Relaxed structures: amorphous Co75Ga12Zr7B6

A learned potential made each cell by melting and quenching, and DFT then relaxed it at 0 K.

A cell of the glass, with its volume free (B6Co74Ga12Zr7), relaxed in r2SCAN:
99
Lattice="10.5499 0 0 0 10.5499 0 0 0 10.5499" pbc="T T T"
Co 8.249 8.635 0.349
Co 5.991 8.901 0.355
Co 7.644 2.424 0.519
Co 2.345 10.272 0.518
Co 1.499 2.119 0.616
Ga 8.415 4.802 0.601
Co 6.613 6.675 0.682
Co 3.785 8.046 0.835
Co 5.94 4.3 0.933
Co 2.125 5.949 1.147
Co 5.303 2.113 1.278
Co 3.222 3.748 1.341
Co 0.487 4.273 1.29
Co 9.735 1.942 1.361
Co 4.587 10.34 1.351
Ga 1.451 8.174 1.539
Co 9.556 6.687 1.555
Co 7.141 0.141 1.744
Co 4.585 6 2.072
Zr 9.919 9.829 2.06
Co 3.146 1.437 2.155
Ga 7.743 7.998 2.691
Co 5.301 8.375 2.697
Co 7.264 2.356 2.879
Co 9.121 3.912 2.856
Co 6.815 5.602 2.868
Co 2.837 9.782 2.993
Co 2.948 7.331 3.179
Zr 1.071 2.683 3.357
Co 2.608 4.983 3.361
Ga 0.476 5.932 3.386
Ga 5.243 0.717 3.523
Zr 4.789 3.639 3.47
Co 9.207 1.231 3.599
Co 7.399 10.212 3.996
Co 1.063 8.43 4.099
Co 8.748 5.896 4.167
Co 4.739 6.343 4.35
Co 0.665 0.111 4.387
Co 3.039 1.127 4.599
Co 9.247 8.934 4.647
Co 7.114 3.867 4.673
Co 6.641 8.147 4.939
Ga 4.173 8.683 4.879
Co 9.181 3.028 5.15
Co 7.196 1.534 5.348
Ga 2.755 3.602 5.447
Co 0.45 4.437 5.365
Co 10.35 7.006 5.539
B 8.314 7.264 5.582
Co 4.968 2.262 5.737
Ga 6.645 5.839 5.737
Zr 2.306 6.52 5.817
Co 9.426 0.698 5.865
Co 2.298 9.788 5.864
Co 5.519 10.448 5.853
Ga 1.068 1.728 6.206
Co 4.765 4.558 6.244
Co 7.794 9.737 6.465
Co 0.216 9.301 6.66
Co 4.745 6.957 6.755
B 9.174 8.005 6.846
B 5.848 8.684 6.774
Co 3.278 1.066 7.029
Co 6.784 3.319 7.001
Zr 9.015 5.291 7.04
Co 9.828 2.798 7.416
Co 7.271 7.494 7.419
Co 4.011 9.273 7.365
Ga 1.125 4.626 7.722
Co 5.359 1.054 7.954
Ga 7.804 1.263 7.97
Ga 3.958 3.143 8.027
Co 0.097 7.201 8.027
Co 10.152 0.58 8.147
Co 3.538 5.523 8.151
Co 1.988 10.335 8.427
Co 6.478 9.61 8.516
Co 8.898 8.947 8.622
Co 1.549 2.091 8.684
B 0.364 9.224 8.732
Zr 6.21 5.357 8.752
Co 8.228 3.672 8.998
Zr 2.347 7.665 9.133
Co 5.038 7.675 9.07
Co 6.026 2.782 9.385
B 7.07 7.771 9.416
Co 8.64 6.578 9.473
Co 4.101 9.879 9.574
Co 2.286 4.201 9.795
Co 0.155 5.545 9.844
Co 10.279 3.058 9.852
Co 3.647 1.666 10.072
Co 8.535 0.341 10.181
Co 6.135 0.633 10.197
B 4.452 3.707 10.208
Co 0.309 0.275 10.264
Co 10.473 8.12 10.339
Co 4.12 5.78 10.414

A cell of the glass, with its volume free (B6Co76Ga12Zr7), relaxed in r2SCAN:
101
Lattice="10.5927 0 0 0 10.5927 0 0 0 10.5927" pbc="T T T"
Ga 7.253 1.061 0.019
Ga 4.888 0.011 0.146
Co 1.692 6.453 0.251
Zr 9.379 5.153 0.437
Zr 5.899 7.912 0.522
Zr 0.634 9.185 0.702
Co 3.284 8.226 0.948
Co 9.476 0.693 1.111
Co 1.035 1.768 1.12
Co 4.041 5.893 1.074
Co 2.748 10.47 1.145
Co 4.669 3.666 1.253
Co 8.507 7.726 1.348
Ga 7.199 3.316 1.387
Zr 1.927 4.196 1.641
Co 7.176 9.956 1.663
Co 5.663 1.415 1.939
Co 9.637 3.04 1.893
Co 0.02 6.912 1.944
Ga 6.321 5.642 2.074
Co 3.14 1.831 2.315
Co 4.758 9.7 2.473
Co 2.171 6.683 2.649
Co 0.991 0.144 2.851
B 10.005 1.358 2.993
Co 4.562 7.388 3.029
Co 7.967 1.541 3.059
Co 8.401 6.411 3.131
B 3.147 0.045 3.177
Co 5.575 3.317 3.336
Co 4.033 5.141 3.311
Zr 9.194 9.437 3.32
Ga 10.339 4.978 3.438
Co 1.006 2.513 3.469
Co 6.702 8.101 3.454
Co 2.382 8.841 3.461
Co 7.89 4.115 3.653
Co 6.536 10.465 3.885
Co 4.613 1.131 4.112
Ga 3.182 3.062 4.285
Co 6.202 5.436 4.538
B 0.787 9.566 4.491
Co 1.841 4.992 4.644
Co 0.547 7.164 4.604
Co 9.67 3.002 4.669
Co 2.297 0.475 4.944
Co 3.198 6.995 4.864
Co 4.344 9.301 4.868
Co 10.418 0.824 4.991
Co 7.926 1.488 5.418
Co 4.147 4.768 5.649
Co 7.526 9.368 5.613
Ga 5.998 3.041 5.701
Zr 8.247 6.804 5.665
Co 5.505 7.288 5.692
Co 1.296 2.636 5.866
Co 9.999 9.114 5.87
Co 1.818 8.749 6.044
Co 5.754 0.686 6.097
Co 8.164 4.033 6.145
Co 10.428 4.921 6.087
Co 3.766 2.038 6.371
Co 1.97 6.257 6.66
Co 9.161 0.358 6.931
Co 1.08 0.447 7.047
Co 6.33 5.137 7.009
Co 3.426 10.314 6.974
Co 3.72 7.891 7.087
Co 5.667 9.252 7.095
Ga 10.419 7.26 7.262
Co 2.288 4.078 7.359
B 7.262 10.485 7.359
Co 4.111 5.681 7.714
Zr 9.967 2.867 7.812
Co 7.167 1.873 7.907
Co 4.913 3.405 7.905
Co 8.437 8.745 7.922
Ga 6.078 7.199 8.211
Co 2.461 1.945 8.267
B 7.305 3.895 8.32
Co 8.614 5.485 8.267
Co 4.842 0.944 8.41
Co 0.077 9.528 8.492
Ga 0.608 5.337 8.734
Ga 1.938 7.985 8.815
Co 4.322 8.999 9.045
Co 9.049 0.701 9.143
Co 6.678 9.757 9.212
Co 2.554 10.384 9.283
Co 0.665 1.018 9.63
Co 3.913 6.822 9.599
Co 7.923 7.221 9.643
Ga 3.49 4.338 9.709
Co 10.172 7.399 9.727
Co 1.205 3.39 9.838
Co 6.288 5.155 9.774
Co 5.629 2.714 9.947
Co 8.221 3.104 9.876
Co 8.689 9.37 10.408
Co 3.3 1.946 10.494
B 10.046 2.525 10.486

A cell of the glass, with its volume free (B6Co74Ga12Zr7), relaxed in r2SCAN:
99
Lattice="10.5223 0 0 0 10.5223 0 0 0 10.5223" pbc="T T T"
Co 0.423 2.888 0.091
Co 4.515 4.269 0.169
Ga 4.393 8.353 0.358
Co 9.122 9.797 0.502
Co 5.804 6.144 0.617
Co 9.866 5.086 0.831
Co 6.928 3.81 0.923
Co 6.904 8.225 1.018
Co 5.549 10.382 0.986
Co 7.358 1.358 1.264
Co 9.166 7.49 1.267
Co 2.164 9.289 1.28
B 3.064 3.563 1.354
Co 4.64 2.268 1.62
B 3.73 0.428 1.713
Co 2.103 1.695 1.665
Co 9.12 3.076 1.734
Co 0.812 6.79 1.7
Co 10.188 0.935 1.934
Co 1.22 4.211 1.939
Zr 3.381 6.25 2.018
Co 7.661 5.874 2.15
Co 0.03 9.11 2.307
Co 5.369 4.603 2.529
B 6.419 2.668 2.58
Ga 7.977 10.011 2.583
Co 4.002 9.302 2.79
Co 5.65 7.148 2.861
Co 9.87 5.067 3.174
Co 5.956 0.86 3.288
Co 3.082 3.669 3.398
Co 8.419 1.699 3.546
Co 7.6 3.977 3.466
Co 8.092 7.857 3.452
Co 3.589 1.201 3.613
Co 2.016 8.143 3.564
Co 1.635 10.512 3.579
Zr 0.524 2.551 3.882
Co 1.629 5.589 3.875
Co 10.371 7.309 3.912
B 6.444 5.721 3.972
Ga 5.979 9.138 4.113
Co 5.152 3.045 4.313
Co 9.822 10.293 4.288
Co 4.417 5.556 4.686
Co 8.375 5.939 4.742
Co 4.087 7.834 4.676
Co 7.082 2.188 5.339
Co 8.954 3.726 5.348
Co 7.614 10.315 5.305
Co 3.223 9.884 5.365
Co 5.219 0.79 5.511
Co 6.608 4.524 5.597
Co 6.399 7.152 5.609
Ga 0.903 8.983 5.701
Co 2.251 4.521 5.841
Co 2.225 7.02 5.807
Ga 8.884 8.201 5.756
Zr 3.01 2.146 5.945
Ga 0.1 5.641 5.858
Co 0.881 0.766 6.05
Co 9.182 1.44 6.042
B 4.374 4.184 6.131
Co 0.393 3.191 6.364
Co 5.332 9.378 6.582
B 3.535 5.609 6.806
Co 5.502 2.792 7.018
Co 4.306 7.429 7.076
Co 5.521 5.476 7.274
Co 6.837 0.687 7.395
Co 7.839 2.953 7.486
Zr 8.313 5.826 7.478
Co 7.408 8.79 7.516
Co 0.054 7.557 7.555
Co 4.187 0.842 7.87
Zr 9.712 10.125 7.937
Co 2.03 6.201 8.077
Co 10.057 2.185 8.236
Zr 2.563 8.958 8.185
Ga 1.756 1.165 8.314
Co 3.76 3.975 8.251
Ga 1.184 3.99 8.435
Ga 6.23 7.248 8.881
Co 5.183 9.509 8.897
Co 6.317 4.635 9.164
Co 4.069 6.208 9.34
Co 8.592 8.015 9.382
Co 0.001 6.252 9.481
Zr 5.731 2.073 9.629
Ga 8.707 3.788 9.587
Ga 7.292 10.195 9.666
Co 2.862 2.556 10.021
Co 8.957 1.47 10.149
Ga 0.38 8.613 10.076
Co 3.353 0.289 10.245
Co 7.985 6.003 10.281
Co 0.796 0.531 10.382
Co 2.141 4.931 10.368
Co 2.236 7.278 10.355

A cell of the glass, with its volume free (B6Co76Ga12Zr7), relaxed in r2SCAN:
101
Lattice="10.5904 0 0 0 10.5904 0 0 0 10.5904" pbc="T T T"
Ga 7.971 1.212 0.02
Co 0.582 2.794 0.01
Co 5.434 7.853 0.071
Co 8.956 3.721 0.188
Ga 4.308 10.138 0.366
Co 1.855 0.944 0.684
Co 0.403 4.986 0.73
Co 7.907 7.63 0.725
Co 2.72 3.978 0.793
Co 4.137 6.054 0.853
Ga 2.365 7.785 0.851
Co 5.783 1.458 1.047
Co 0.497 9.333 1.234
Co 8.83 9.746 1.206
Co 9.775 1.729 1.629
Co 5.062 3.902 1.575
Co 7.329 3.263 1.825
Co 8.5 5.486 1.779
Co 10.532 7.024 1.918
Co 3.623 1.819 1.963
Ga 6.636 9.338 1.988
Ga 6.26 6.391 2.227
Co 4.372 8.209 2.19
Co 1.472 2.777 2.346
Co 2.719 9.914 2.274
Co 7.592 0.998 2.625
Ga 1.915 5.438 2.616
B 9.497 10.545 2.82
Co 4.857 10.556 2.931
Co 0.807 0.596 2.974
Co 8.497 7.543 3.039
Zr 9.93 3.95 3.313
Co 2.116 7.763 3.258
Co 5.483 2.235 3.395
Co 4.183 6.159 3.404
Co 10.501 8.898 3.574
Co 5.893 4.518 3.876
Co 2.839 0.975 4.033
Co 5.971 8.246 3.965
B 1.775 9.633 4.035
Co 9.456 1.383 4.143
Co 8.241 9.574 4.112
Co 7.966 5.618 4.205
Co 7.58 2.755 4.336
Zr 3.273 3.636 4.341
Ga 0.068 6.567 4.378
Ga 6.465 0.319 4.764
Co 0.986 2.395 4.833
B 7.575 7.697 4.954
B 4.54 1.362 5.095
Co 2.613 6.154 5.143
B 1.015 4.484 5.31
Zr 4.03 9.337 5.261
Co 0.721 0.053 5.389
Co 1.566 8.273 5.58
Zr 5.467 6.417 5.842
Co 9.517 2.97 5.89
Co 5.318 3.108 5.871
Co 7.469 4.259 6.051
Ga 8.826 0.544 6.192
Co 9.857 5.148 6.177
Zr 9.606 8.488 6.293
Co 6.827 9.014 6.293
Co 2.958 1.537 6.398
Co 7.987 6.484 6.463
B 0.921 1.37 6.848
Co 5.302 0.596 6.864
Co 1.153 3.366 7.016
Co 1.31 5.836 7.08
Ga 3.533 4.707 7.185
Co 3.229 7.386 7.159
Co 2.193 9.909 7.273
Ga 6.978 2.267 7.471
Co 5.979 4.657 7.94
Co 10.56 10.44 7.875
Co 1.102 8.042 8.047
Co 5.189 9.035 8.009
Co 4.484 2.6 8.091
Co 9.796 6.626 8.118
Co 7.763 10.378 8.161
Zr 9.669 2.312 8.417
Co 8.243 4.654 8.39
Zr 7.193 7.376 8.599
Co 3.713 0.258 8.66
Co 1.718 1.455 8.752
Co 4.715 6.49 8.838
Co 0.122 4.695 8.973
Co 2.21 3.725 9.104
Co 5.865 0.844 9.247
Co 3.365 8.367 9.296
Co 2.369 6.075 9.409
Ga 9.446 8.91 9.454
Co 1.526 9.747 9.673
Co 4.436 4.395 9.794
Co 6.487 3.133 9.899
Co 10.278 0.531 10.228
Co 9.063 6.048 10.202
Co 0.483 7.192 10.151
Co 6.91 9.568 10.17
Co 3.86 2.112 10.283
Co 6.643 5.396 10.521
